Relaxed structures: W3Y on amorphous ZrO2

The learned potential PET-MAD made the oxide and the electrode by melting and quenching. DFT then relaxed the atoms toward forces of 0.1 eV/Å.

A periodic stack of oxide and electrode (O84W45Y15Zr42), relaxed in r2SCAN:
186
Lattice="10.5 0 0 0 10.5 0 0 0 26.154" pbc="T T T"
O 8.697 0.881 0.124
Zr 4.83 6.273 0.141
O 6.302 7.646 0.075
Zr 3.444 2.686 0.182
Zr 3.971 9.623 0.245
Zr 1.34 6.209 0.604
O 3.422 7.587 0.699
Zr 9.563 9.367 0.886
Zr 10.205 2.504 1.119
O 8.558 7.57 1.189
Zr 6.909 1.057 1.295
O 3.309 0.713 1.361
O 5.34 2.808 1.402
O 0.592 4.373 1.404
O 0.33 0.512 1.453
O 0.53 7.889 1.497
O 8.167 2.871 1.733
Zr 6.809 4.375 1.91
O 5.123 8.935 2.005
O 7.844 9.841 1.976
O 5.189 5.962 2.072
O 2.831 3.037 2.223
Zr 6.921 8.011 2.352
O 2.28 6.131 2.578
O 2.575 9.029 2.729
Zr 1.84 0.34 2.792
O 7.718 5.905 2.848
Zr 3.922 7.495 2.999
O 6.097 1.077 3.235
O 0.282 2.487 3.277
Zr 4.486 2.542 3.408
Zr 1.534 4.235 3.383
Zr 1.006 7.642 3.598
O 0.052 5.767 3.75
O 6.096 3.862 3.795
O 0.394 9.612 3.871
O 5.578 7.586 4.123
O 8.084 8.227 4.248
O 3.044 1.125 4.3
O 8.728 0.768 4.437
O 3.397 4.088 4.471
Zr 8.722 6.242 4.506
O 2.593 7.556 4.834
Zr 6.848 0.756 5.127
Zr 9.822 2.394 5.204
O 8.782 4.303 5.321
O 5.252 2.101 5.478
O 1.016 3.749 5.5
Zr 9.656 9.611 5.498
O 10.325 7.495 5.608
O 5.355 9.94 5.623
Zr 6.618 3.951 5.743
Zr 6.362 8.11 5.9
O 7.045 6.098 5.951
Zr 3.768 0.625 6.109
O 0.116 0.887 6.252
O 7.71 2.243 6.346
Zr 2.928 4.066 6.473
O 7.851 9.553 6.543
Zr 1.676 7.905 6.866
O 5.031 4.272 6.974
Y 10.348 5.14 7.023
O 2.045 5.775 7.062
O 2.758 9.711 7.092
O 2.979 2.128 7.276
O 5.065 7.643 7.322
Y 5.967 5.872 8.232
Y 1.13 0.698 8.266
Y 8.086 2.61 8.59
Y 8.826 9.066 8.907
Y 3.96 8.554 9.079
Y 3.926 2.89 9.31
W 2.045 5.538 9.31
W 8.775 5.624 9.437
W 1.133 7.81 9.678
W 0.185 3.783 9.883
W 6.215 9.951 10.594
W 7.101 7.397 10.717
W 9.479 1.311 10.847
W 3.884 0.325 11
W 0.969 9.813 11.203
W 1.724 1.834 11.295
W 6.731 1.885 11.356
W 8.055 4.211 11.391
Y 4.968 5.425 11.421
W 2.259 4.486 11.809
Y 10.149 6.499 11.756
W 2.55 7.427 12.061
W 4.239 2.504 12.421
Y 8.474 9.457 12.445
W 5.107 8.474 12.54
W 10.458 3.407 12.587
W 7.289 6.463 13.097
W 2.971 10.317 13.325
W 5.83 0.477 13.392
W 0.233 0.731 13.423
W 8.346 2.025 13.491
W 0.875 8.636 13.788
W 2.009 2.618 14.024
W 8.844 4.66 14.138
W 6.154 3.673 14.176
W 3.603 4.822 14.206
W 1.154 5.583 14.313
W 5.28 6.714 14.718
W 9.399 7.23 14.744
W 2.957 7.738 14.988
W 7.094 8.555 14.993
W 4.308 2.038 15.103
W 4.81 9.732 15.431
W 9.458 9.95 15.524
W 7.168 0.967 15.574
W 10.13 2.431 15.577
Y 1.83 0.176 16.177
W 7.388 6.014 16.154
W 7.745 3.421 16.321
W 1.723 3.738 16.301
W 0.836 7.411 16.485
W 9.968 5.085 16.692
Y 4.589 4.902 17.272
W 9.071 8.028 17.392
W 6.957 9.418 17.458
W 8.67 0.729 17.701
Y 5.253 1.596 17.947
Y 4.036 8.625 18.218
Y 0.572 2.171 18.778
O 4.335 6.492 18.8
O 4.928 3.53 19.056
Zr 6.969 6.682 19.249
O 6.164 8.629 19.21
Zr 10.15 5.723 19.393
O 8.983 7.507 19.51
O 4.53 0.257 19.561
Zr 9.947 9.542 19.593
O 1.172 0.183 19.788
O 8.129 5.143 20.146
O 1.544 5.69 20.329
O 3.052 8.557 20.274
Zr 6.73 10.358 20.322
O 2.639 2.368 20.352
O 10.288 3.642 20.351
O 6.634 1.886 20.506
Zr 3.392 6.59 20.592
Zr 2.943 0.201 20.825
Zr 8.167 3.286 20.847
Zr 4.776 3.011 20.975
O 5.529 6.753 21.137
O 8.527 9.663 21.163
Zr 1.567 3.735 21.426
O 3.514 4.576 21.789
O 6.319 3.907 22.03
O 5.616 9.596 22.012
O 4.411 1.402 22.182
O 3.301 7.131 22.659
O 2.347 10.146 22.687
O 8.904 3.055 22.767
Zr 5.498 7.767 22.846
O 0.164 8.165 22.775
O 1.46 2.347 22.854
O 1.133 4.9 23.142
Zr 8.976 9.195 23.116
O 7.442 0.138 23.548
O 7.437 7.841 23.522
Zr 1.923 8.367 23.648
Zr 5.365 0.435 23.769
O 10.129 0.381 23.804
Zr 3.077 5.241 23.862
O 8.004 5.379 23.948
Zr 6.242 4.179 24.034
Zr 9.838 4.62 24.081
Zr 1.651 0.967 24.236
O 5.078 6.043 24.164
Zr 8.573 1.62 24.318
O 4.262 3.618 24.418
O 4.546 9.083 24.357
O 6.611 2.296 24.575
O 3.665 1.099 24.936
O 1.997 6.711 24.857
O 9.196 8.721 25.193
O 1.927 9.568 25.289
O 9.561 3.172 25.376
Zr 8.062 6.98 25.411
O 10.019 5.979 25.549
O 1.501 2.281 25.881
O 5.769 0.188 26.091
O 3.096 4.894 26.125
O 6.624 4.977 26.119

A periodic stack of oxide and electrode (O84W45Y15Zr42), relaxed in r2SCAN:
186
Lattice="10.5 0 0 0 10.5 0 0 0 26.2145" pbc="T T T"
Zr 1.853 3.516 0.031
Zr 7.168 0.924 0.075
Zr 9.105 3.38 0.649
Zr 6.778 5.956 0.561
O 0.276 2.313 0.895
O 3.013 7.003 0.883
O 2.636 1.698 0.984
O 0.339 4.791 1.018
Zr 8.891 8.772 1.282
O 5.265 1.202 1.369
Zr 1.717 8.655 1.35
O 10.491 7.256 1.521
O 3.16 4.163 1.592
O 7.588 2.436 1.694
O 8.314 5.014 1.706
O 0.082 9.86 1.824
O 7.685 10.325 1.818
O 5.586 5.345 2.085
Zr 0.939 1.164 2.418
O 7.758 7.549 2.488
O 2.611 10.179 2.536
Zr 3.933 2.474 2.567
Zr 3.365 5.914 2.627
Zr 10.238 5.657 2.886
Zr 6.656 0.911 3.207
Zr 6.977 4.231 3.215
O 2.171 7.83 3.328
O 9.95 1.846 3.487
O 5.832 9.418 3.539
O 1.6 5.141 3.591
O 2.186 2.231 3.661
O 4.528 7.17 3.799
Zr 3.843 9.276 3.837
O 4.7 1.121 4.112
O 9.075 4.531 4.151
Zr 6.619 7.608 4.17
O 3.985 4.195 4.386
O 10.19 6.989 4.392
O 7.131 2.61 4.582
O 8.061 0.192 4.712
O 6.501 5.557 4.698
Zr 9.056 2.126 5.248
Zr 1.95 3.733 5.197
Zr 1.208 7.929 5.356
O 0.419 9.83 5.486
Zr 5.206 2.613 5.583
O 2.979 9.53 5.609
O 7.99 7.759 5.681
Zr 4.521 5.874 5.881
O 0.612 2.242 6.021
Zr 9.342 5.708 6.03
O 5.371 7.845 6.071
Zr 9.004 9.535 6.094
O 3.275 2.239 6.257
O 0.72 4.928 6.338
O 2.688 6.92 6.261
Zr 1.899 0.668 6.444
O 8.861 3.681 6.65
O 5.232 4.199 6.947
O 8.93 0.934 7.034
O 10.358 7.438 6.964
O 6.066 1.82 7.212
Y 3.758 8.562 7.562
Y 6.809 7.523 7.708
Y 7.272 4.015 8.105
Y 10.26 2.391 8.207
Y 1.707 5.89 8.163
Y 4.088 2.493 8.433
Y 7.21 0.534 8.62
W 4.801 5.441 8.799
W 2.008 0.45 9.392
Y 9.537 7.913 9.378
W 4.492 10.032 9.956
W 1.768 8.488 10.227
W 4.045 7.365 10.498
W 6.735 8.606 10.55
W 9.181 4.631 10.636
W 6.492 5.953 10.66
W 6.141 3.351 10.835
W 0.973 3.307 10.855
W 3.566 4.76 10.905
W 8.593 2.145 11.064
W 3.31 2.029 11.27
W 0.869 6.101 11.334
W 0.463 0.72 11.471
W 5.879 0.805 11.741
W 3.016 9.884 12.098
W 8.243 9.98 12.094
W 0.135 8.695 12.479
W 5.427 8.556 12.677
W 2.629 7.248 12.9
W 7.589 3.759 12.983
Y 8.233 6.852 12.954
W 4.829 3.235 13.143
W 10.23 4.128 13.085
W 5.097 5.864 13.109
W 2.401 4.592 13.273
W 1.982 1.965 13.496
W 4.338 0.641 14.017
Y 9.51 1.352 14.153
W 1.505 9.78 14.309
W 0.511 6.54 14.469
W 6.76 9.901 14.492
W 3.822 8.456 14.864
W 6.474 2.248 15.036
W 9.443 8.945 14.985
W 6.474 4.892 15.163
W 9.001 4.22 15.446
W 3.917 3.228 15.5
W 1.076 3.606 15.523
W 6.287 7.532 15.452
W 2.977 5.844 15.742
W 2.339 1.063 15.962
W 8.934 6.685 16.21
W 7.791 0.666 16.466
Y 1.6 8.341 17.123
Y 4.962 10.312 17.102
W 0.722 5.482 17.158
W 7.868 8.824 17.262
Y 10.216 0.823 17.873
Y 7.229 3.389 18.018
Y 2.557 3.189 18.141
O 0.956 4.611 19.037
O 4.458 9.438 19.046
O 8.092 8.628 19.264
Zr 10.011 8.173 19.524
O 1.827 8.309 19.639
O 3.524 4.502 19.722
O 8.625 3.36 19.847
Zr 2.334 6.163 19.817
O 5.947 3.114 19.873
Zr 6.299 9.248 20.006
O 10.061 10.421 19.976
Zr 2.955 9.968 20.32
O 9.477 6.287 20.374
Zr 10.254 4.308 20.643
O 7.196 0.383 20.739
O 2.933 1.589 20.888
Zr 4.235 3.176 21.028
O 6.732 7.521 21.143
Zr 7.279 3.211 21.42
O 1.263 5.583 21.501
O 3.65 6.617 21.475
O 4.725 9.91 21.47
Zr 8.952 0.078 21.688
O 0.452 2.817 21.935
O 9.686 8.578 21.891
O 1.93 9.87 22.126
O 5.936 4.663 22.228
Zr 8.732 6.712 22.241
O 8.853 4.542 22.322
O 5.601 2.213 22.411
Zr 5.418 6.718 22.414
O 8.397 1.933 22.535
Zr 1.826 1.393 22.779
O 3.319 3.772 22.763
Zr 5.537 0.235 23.098
Zr 2.445 5.662 23.158
O 7.396 9.806 23.164
O 10.486 0.344 23.293
Zr 0.673 8.809 23.519
O 7.26 6.811 23.599
O 10.213 6.881 23.664
O 5.12 8.391 23.66
O 3.555 0.77 23.829
Zr 9.711 2.928 23.757
O 2.384 7.676 23.77
O 4.315 5.864 24.141
Zr 5.153 3.702 24.173
O 1.108 2.502 24.471
Zr 7.051 8.502 24.757
O 5.857 1.885 24.906
O 1.619 5.266 24.994
O 9.454 4.482 25.097
Zr 3.875 7.834 25.24
O 5.717 10.091 25.343
O 8.617 2.058 25.364
O 3.679 3.084 25.378
O 6.451 4.544 25.488
O 0.586 8.395 25.597
Zr 10.416 6.332 25.714
O 8.331 9.749 25.746
Zr 4.039 0.965 25.857
O 8.408 7.186 26.034
O 5.718 7.527 26.126
O 3.076 9.507 26.107

A periodic stack of oxide and electrode (O84W45Y15Zr42), relaxed in r2SCAN:
186
Lattice="10.5 0 0 0 10.5 0 0 0 26.3065" pbc="T T T"
O 2.462 2.056 0.088
Zr 3.869 0.412 0.177
Zr 3.985 3.984 0.257
O 6.594 7.456 0.492
O 5.067 2.197 0.637
Zr 7.158 2.486 0.622
O 8.48 3.959 0.561
O 2.347 5.169 0.577
Zr 6.931 9.424 0.79
O 1.288 7.826 0.883
O 0.233 0.839 0.967
O 5.24 5.293 1.11
O 7.937 0.74 1.276
O 2.378 10.041 1.331
O 9.322 8.991 1.434
O 0.552 3.205 1.611
O 10.407 5.776 1.8
O 5.346 10.489 1.789
Zr 1.977 1.472 2.256
O 3.253 3.315 2.282
O 7.661 5.825 2.252
O 4.167 8.125 2.274
Zr 5.672 6.751 2.429
Zr 1.704 4.707 2.489
Zr 9.479 0.42 2.611
O 6.824 3.034 2.651
Zr 9.125 4.174 2.708
Zr 8.998 7.316 2.709
Zr 2.098 8.273 2.746
Zr 4.941 2.003 2.817
O 6.798 8.503 2.8
O 2.586 6.31 3.436
O 0.896 10.155 3.392
O 3.576 0.592 3.625
O 9.562 2.142 3.601
Zr 4.994 9.502 3.696
O 0.242 7.714 3.91
O 0.456 4.35 4.143
O 6.119 0.809 4.193
O 8.669 9.97 4.213
O 4.691 3.297 4.486
O 5.311 6.686 4.463
O 1.885 2.146 4.599
O 3.143 8.767 4.565
O 8.459 4.315 4.68
O 8.468 7.21 4.729
Zr 2.096 0.099 5.102
Zr 6.648 3.487 5.235
Zr 10.028 5.86 5.348
Zr 10.375 2.712 5.523
Zr 3.322 6.44 5.489
Zr 10.03 8.958 5.504
Zr 7.357 0.207 5.633
O 5.789 9.172 5.663
O 0.081 0.653 5.909
Zr 6.856 7.274 5.901
O 8.033 2.098 6.137
O 1.439 6.349 6.082
Zr 3.537 2.784 6.186
O 6.602 5.171 6.396
O 8.232 9.057 6.544
O 1.379 9.209 6.547
O 3.644 4.757 6.641
O 3.273 0.681 6.684
O 5.516 2.387 6.694
O 9.95 4.341 6.888
O 1.522 2.712 7.121
O 3.825 7.418 7.2
Y 4.461 9.524 7.671
Y 1.237 0.591 8.051
Y 8.146 5.077 8.052
Y 1.457 7.583 8.053
Y 6.848 1.857 8.4
Y 8.537 8.523 8.647
Y 4.339 5.715 8.728
Y 0.813 3.953 8.865
W 9.468 0.813 10.244
W 6.054 9.856 10.195
W 4.361 1.541 10.52
W 5.901 3.712 10.541
W 8.587 3.459 10.562
W 3.037 9.803 10.642
W 6.962 6.307 10.698
W 0.426 9.147 10.848
W 1.847 6.619 10.876
W 1.402 1.363 11.012
W 4.734 7.743 11.242
W 9.505 5.895 11.306
W 2.79 3.576 11.444
W 7.15 1.394 11.546
W 8.041 8.672 11.554
W 4.576 5.342 12.204
W 9.162 0.145 12.743
W 7.494 4.172 12.822
W 5.096 2.629 12.895
W 2.704 8.264 12.858
W 10.234 7.795 12.986
W 1.548 5.6 13.1
W 2.79 1.011 13.169
Y 5.504 9.851 13.232
Y 10.449 2.85 13.25
W 6.877 6.752 13.27
W 0.761 9.967 14.123
W 7.377 1.726 14.379
W 3.09 3.835 14.355
W 9.334 5.777 14.424
W 4.332 6.72 14.445
W 8.069 9.002 14.585
W 6.03 4.455 14.944
W 4.638 1.768 15.189
W 3.21 9.608 15.276
W 1.85 7.048 15.454
W 1.822 1.752 15.658
W 8.499 3.722 15.721
W 0.889 4.574 15.714
W 9.267 0.65 15.845
W 6.862 6.944 15.798
W 9.938 7.959 15.918
W 6.109 10.188 16.11
W 4.585 8.054 16.765
W 0.909 9.887 16.817
W 10.416 2.536 17.226
Y 3.741 4.644 17.292
Y 3.871 0.919 17.744
Y 6.922 2.408 17.712
W 2.161 7.919 17.924
Y 9.837 5.799 18.038
Y 8.123 9.097 18.086
O 4.773 2.737 18.599
O 0.149 2.265 19.284
O 1.242 6.592 19.333
Zr 1.391 0.476 19.377
O 3.79 4.896 19.592
Zr 4.629 9.023 19.562
O 3.416 0.146 19.84
O 6.841 3.41 19.941
O 9.162 7.494 19.854
O 6.779 9.158 19.922
O 9.526 4.723 20.317
Zr 4.816 3.456 20.451
Zr 3.051 6.554 20.497
Zr 0.023 6.46 21.066
O 4.679 7.618 21.101
Zr 0.14 2.928 21.164
Zr 7.817 8.169 21.247
O 6.949 6.197 21.329
O 1.146 1.144 21.447
Zr 7.785 4.312 21.372
O 1.146 4.639 21.771
O 3.965 2.371 21.949
O 1.637 7.447 21.91
O 8.934 2.716 22.199
O 3.723 5.43 22.292
O 6.056 3.963 22.474
O 9.226 6.807 22.555
O 8.85 9.456 22.554
O 3.37 9.746 22.653
Zr 2.691 1.152 22.811
Zr 5.462 6.427 22.814
O 6.421 0.713 22.96
O 6.61 8.301 22.984
Zr 2.216 4.563 23.569
Zr 8.473 0.563 23.743
Zr 2.282 8.197 23.717
Zr 5.205 9.677 23.669
O 1.583 2.555 23.77
Zr 5.644 2.567 23.924
O 4.258 7.727 23.954
Zr 8.535 7.748 24.238
O 6.976 6.203 24.286
O 4.226 1.112 24.366
O 3.858 3.859 24.534
O 2.03 6.338 24.509
O 10.175 0.914 24.785
O 0.184 8.149 24.765
O 7.359 1.841 24.948
O 2.252 9.842 25.04
O 0.474 4.385 25.065
O 8.061 9.535 25.144
O 6.138 3.91 25.516
O 5.434 9.728 25.666
Zr 0.594 2.485 25.78
O 9.021 6.499 25.81
Zr 0.556 6.209 26.05
Zr 7.184 5.557 26.222
Zr 0.629 9.566 26.285

A periodic stack of oxide and electrode (O84W45Y15Zr42), relaxed in r2SCAN:
186
Lattice="10.5 0 0 0 10.5 0 0 0 25.5408" pbc="T T T"
Zr 7.024 8.331 0.013
O 8.398 2.665 0.141
O 7.88 10.169 0.108
Zr 6.596 1.434 0.272
Zr 4.061 5.508 0.376
O 10.281 1.055 0.987
O 8.191 6.937 1.126
O 0.315 3.586 1.183
O 3.667 7.379 1.194
O 10.167 8.98 1.411
O 2.516 9.949 1.532
O 0.388 6.41 1.561
O 5.041 1.24 1.672
O 3.226 4.035 1.721
O 7.912 4.257 1.986
O 6.005 8.753 1.964
O 5.437 5.771 2.063
O 7.509 1.337 2.231
Zr 9.177 2.56 2.187
Zr 0.834 10.408 2.421
Zr 1.278 4.812 2.466
Zr 9.402 7.497 2.668
Zr 3.84 2.327 2.819
Zr 4.689 7.428 3.019
Zr 6.504 10.341 3.225
O 2.093 1.428 3.325
Zr 6.739 4.977 3.446
O 10.029 1.173 3.637
O 10.265 3.765 3.603
O 8.232 9.161 3.557
O 2.957 6.556 3.775
O 5.149 3.568 3.917
O 0.219 6.208 3.99
O 8.109 6.397 3.968
O 0.416 9.02 4.011
O 2.353 3.876 4.199
O 5.002 1 4.33
O 5.435 8.871 4.542
O 5.454 6.213 4.656
Zr 0.858 2.415 4.856
O 7.634 3.817 4.927
O 7.522 0.801 4.988
Zr 1.429 7.498 5.103
Zr 9.288 10.152 5.056
Zr 3.77 4.949 5.204
Zr 9.401 5.206 5.309
Zr 6.21 2.401 5.421
O 2.827 8.946 5.896
Zr 6.7 7.76 5.954
Zr 4.518 10.165 6.081
O 0.021 0.994 6.202
O 10.493 3.742 6.205
O 2.481 5.947 6.301
O 8.321 9.086 6.501
O 5.053 3.883 6.61
O 8.011 6.152 6.649
O 5.699 1.185 7.006
O 5.355 6.941 7.238
Y 1.52 10.312 7.388
Y 3.206 7.462 7.695
Y 9.444 7.492 7.873
Y 6.43 5.143 7.998
Y 7.399 0.05 8.117
Y 10.198 2.566 8.087
Y 4.28 2.247 8.38
W 5.892 8.198 8.925
W 3.486 9.884 9.559
Y 2.035 4.903 9.774
W 8.261 4.009 9.942
W 1.264 8.256 9.971
W 1.843 1.616 10.281
W 10.322 10.474 10.315
W 4.112 7.45 10.508
W 8.527 8.636 10.529
W 6.843 6.636 10.808
W 9.748 6.234 10.899
W 5.998 3.053 10.964
W 8.412 1.643 11.068
W 10.415 3.452 11.109
Y 5.905 10.122 11.409
W 3.849 2.039 11.938
W 4.502 5.101 11.962
W 2.786 9.583 11.994
W 2.212 6.722 12.181
W 0.196 8.504 12.455
W 1.128 0.909 12.664
W 2.071 3.786 12.735
Y 7.603 4.502 12.782
W 8.038 7.498 13.031
W 8.796 10.252 12.986
W 4.704 7.758 13.167
W 0.117 5.733 13.305
W 6.707 1.53 13.639
Y 9.743 2.676 14.006
W 3.994 0.22 14.133
W 4.807 3.444 14.087
W 2.123 8.503 14.349
W 6.557 9.273 14.402
W 3.155 5.734 14.648
W 2.395 2.337 14.836
W 5.872 6.021 14.856
W 0.246 10.496 14.892
W 10.006 7.876 15.19
W 8.837 5.455 15.288
W 7.027 3.313 15.514
W 8.265 0.28 15.607
W 1.057 4.547 15.68
W 4.345 8.61 15.732
W 7.539 7.869 16.339
W 2.116 7.081 16.617
Y 5.58 1.038 16.881
Y 2.225 0.065 17.101
Y 3.861 4.099 17.208
W 7.18 5.383 17.223
Y 9.463 2.544 17.278
W 10.374 6.168 17.335
W 4.93 6.838 17.307
W 9.685 9.244 17.26
O 4.957 2.654 18.656
O 0.721 9.763 18.668
O 7.795 1.805 18.773
O 5.8 10.323 18.931
O 0.238 2.366 19.045
Zr 7.865 10.233 19.113
O 2.96 0.642 19.199
O 7.806 5.074 19.159
O 5.094 7.719 19.261
O 0.127 5.922 19.445
Zr 6.842 3.3 19.504
O 2.933 4.333 19.564
Zr 0.315 7.917 19.678
Zr 0.917 4.062 19.852
Zr 6.968 6.784 19.852
Zr 4.215 9.584 19.906
Zr 3.681 6.335 19.964
Zr 0.784 0.683 20.158
O 8.177 8.388 20.174
O 2.408 8.062 20.261
Zr 3.854 2.362 20.36
O 9.304 0.44 20.584
O 1.799 2.228 21.044
O 8.346 3.285 21.06
O 5.49 5.924 21.065
O 5.79 2.749 21.225
O 4.219 0.619 21.446
O 10.485 8.295 21.66
O 6.985 10.23 21.652
O 0.497 4.532 21.786
O 8.151 6.446 21.813
O 4.524 8.561 21.812
O 1.612 10.266 21.768
O 3.114 6.29 21.945
Zr 8.218 1.408 22.132
O 3.546 3.338 22.216
Zr 8.494 8.604 22.252
Zr 8.963 4.671 22.415
Zr 2.111 8.277 22.526
Zr 2.439 1.335 23.009
Zr 5.162 6.782 22.994
Zr 5.331 10.216 23.042
O 9.438 2.641 23.217
Zr 2.206 4.909 23.218
O 9.114 10.349 23.204
Zr 5.33 3.193 23.285
O 0.988 6.583 23.259
O 7.105 4.381 23.433
O 6.595 8.339 23.411
O 6.71 1.433 23.644
O 3.164 9.884 23.611
O 4.296 4.943 23.917
O 4.288 1.551 23.975
O 1.702 3.109 24.011
O 3.653 7.475 24.113
O 0.853 0.805 24.285
O 9.065 8.039 24.405
O 9.425 5.094 24.548
O 1.2 8.622 24.757
Zr 10.495 2.571 24.919
Zr 9.979 9.912 25.016
O 6.071 6.378 25.052
Zr 0.183 6.766 25.082
O 5.297 9.728 25.137
O 2.077 5.51 25.281
O 5.866 3.452 25.527
Zr 7.509 4.786 25.474
Zr 3.33 9.053 25.498

A periodic stack of oxide and electrode (O84W45Y15Zr42), relaxed in r2SCAN:
186
Lattice="10.5 0 0 0 10.5 0 0 0 25.6285" pbc="T T T"
Zr 2.477 2.253 0.144
Zr 2.229 7.115 0.209
Zr 9.978 10.102 0.375
Zr 7.644 2.764 0.451
Zr 10.082 5.125 0.71
O 6.136 9.524 0.846
O 3.653 0.638 0.926
O 0.964 8.848 0.898
O 0.978 0.973 1.113
O 3.799 5.876 1.166
O 1.109 3.558 1.278
O 6.235 4.168 1.329
O 3.438 8.434 1.271
O 8.901 1.157 1.369
O 6.418 6.868 1.415
O 3.67 3.283 1.597
O 6.377 1.63 1.749
O 1.192 6.146 1.785
O 8.848 3.807 1.949
O 9.175 6.399 2.015
O 8.945 9.155 2.064
Zr 2.288 10.004 2.091
Zr 7.294 10.326 2.29
Zr 4.783 7.553 2.513
Zr 0.033 2.192 2.647
Zr 2.495 4.722 2.574
Zr 7.45 5.441 2.659
Zr 5.303 2.859 2.919
Zr 9.799 7.753 3.436
O 1.624 1.13 3.452
O 6.203 8.801 3.492
O 3.294 6.507 3.604
O 0.973 9.059 3.705
O 3.577 9.293 3.673
O 0.932 3.928 3.874
O 5.82 6.23 3.896
O 6.877 3.783 3.995
O 6.86 0.672 4.139
O 4.373 1.486 4.09
O 3.879 4.035 4.097
O 9.638 1.172 4.286
O 8.341 6.423 4.279
O 0.578 6.714 4.843
O 8.743 8.849 4.833
Zr 5.095 10.188 4.824
Zr 2.385 7.861 4.904
Zr 0.868 0.324 5.231
Zr 6.952 7.61 5.203
Zr 4.345 5.612 5.468
Zr 8.211 0.257 5.657
Zr 0.735 4.866 5.669
O 4.544 7.887 5.666
Zr 3.534 2.466 5.784
Zr 7.38 3.983 5.998
O 1.669 1.829 6.115
O 9.387 4.272 6.199
O 6.608 9.51 6.181
O 1.936 9.289 6.339
O 2.641 4.317 6.404
O 5.236 3.573 6.451
O 6.723 5.952 6.464
O 4.409 0.587 6.564
O 7.675 1.965 6.741
O 9.928 0.087 6.822
Y 3.988 8.901 7.695
Y 0.305 8.655 7.889
Y 5.769 1.783 8.058
Y 9.398 1.619 8.638
Y 3.375 4.525 8.571
Y 7.458 6.397 8.627
W 2.295 6.992 9.946
W 4.95 6.9 10.282
W 3.945 2.343 10.439
W 5.826 9.584 10.441
W 6.233 4.23 10.514
W 10.13 6.912 10.526
W 3.143 9.326 10.496
W 8.502 9.327 10.534
W 0.564 9.542 10.584
W 1.348 1.757 10.651
W 8.92 4.232 10.826
W 6.946 1.463 10.881
W 1.101 4.511 11.084
W 3.817 5.024 11.574
W 7.486 7.26 11.557
W 9.515 0.974 11.698
W 4.37 0.442 12.061
W 2.623 2.947 12.747
W 5.378 2.786 12.766
Y 1.788 7.2 12.822
W 9.476 5.727 12.871
W 7.972 2.938 12.953
W 6.579 5.243 13.042
W 0.031 2.922 13.059
W 9.64 8.76 13.06
Y 1.736 0.054 13.187
Y 4.87 7.834 13.166
Y 6.943 10.448 13.552
W 4.059 4.734 14.279
W 7.756 7.399 14.346
W 9.776 0.794 14.491
W 1.255 4.729 14.565
W 3.984 1.647 14.773
W 8.717 4.593 15.16
W 6.281 3.196 15.26
W 10.284 6.818 15.307
W 3.881 9.32 15.421
W 1.226 8.962 15.5
W 1.326 2.249 15.567
W 5.88 5.925 15.674
W 2.709 6.583 15.704
W 9.011 9.175 15.954
W 6.371 8.995 16.056
W 7.93 1.215 16.194
W 5.462 0.889 16.777
W 2.875 0.543 16.985
W 7.998 6.645 17.088
W 0.141 0.429 17.224
Y 3.864 3.854 17.363
W 7.304 4.218 17.392
Y 0.335 4.465 17.631
Y 0.94 8.052 18.142
Y 4.921 7.368 18.276
O 1.718 10.4 18.64
Zr 8.659 1.953 18.848
Y 7.733 9.391 18.77
O 2.167 3.866 19.034
O 7.103 7.194 19.141
O 4.401 5.261 19.241
O 2.875 7.59 19.391
Zr 1.508 1.916 19.539
O 10.255 3.151 19.534
O 7.817 3.793 19.537
O 7.31 0.8 19.835
O 0.371 6.045 19.813
O 5.402 9.015 19.891
Zr 3.208 9.617 20.008
Zr 2.626 5.587 20.135
Zr 6.07 4.587 20.218
O 3.391 1.265 20.722
Zr 9.399 4.629 20.748
Zr 5.525 0.543 20.873
O 8.793 8.516 20.939
O 1.278 9.221 20.961
Zr 6.72 7.746 21.126
O 5.69 2.961 21.333
O 7.494 5.698 21.31
Zr 0.102 7.611 21.326
O 4.995 6.662 21.525
O 2.973 4.198 21.835
O 0.388 3.778 21.926
O 2.037 6.655 21.936
O 1.275 1.344 22.04
O 3.572 9.262 22.055
O 6.691 9.665 22.071
O 8.443 3.589 22.405
Zr 3.221 2.264 22.545
O 9.87 5.955 22.46
O 8.588 1.072 22.639
O 5.035 1.125 22.95
Zr 6.885 2.192 22.926
Zr 8.575 9.526 22.896
Zr 1.646 9.896 22.971
Zr 1.44 5.089 23.139
Zr 4.016 7.489 23.102
O 10.452 8.66 23.069
Zr 10.2 2.323 23.219
O 7.59 7.57 23.188
Zr 7.892 5.445 23.457
O 1.568 3.119 24.072
O 0.063 0.437 24.225
O 2.886 0.751 24.154
O 2.413 8.366 24.211
O 3.252 5.867 24.279
O 5.821 6.238 24.285
O 5.195 8.772 24.3
O 6.711 3.846 24.36
O 4.064 3.086 24.597
O 6.754 1.274 24.83
Zr 4.953 0.19 24.939
O 0.736 5.911 24.875
O 8.389 9.279 24.946
O 9.38 3.309 24.958
Zr 4.885 4.761 25.33
O 8.441 6.046 25.262
Zr 6.883 7.85 25.256
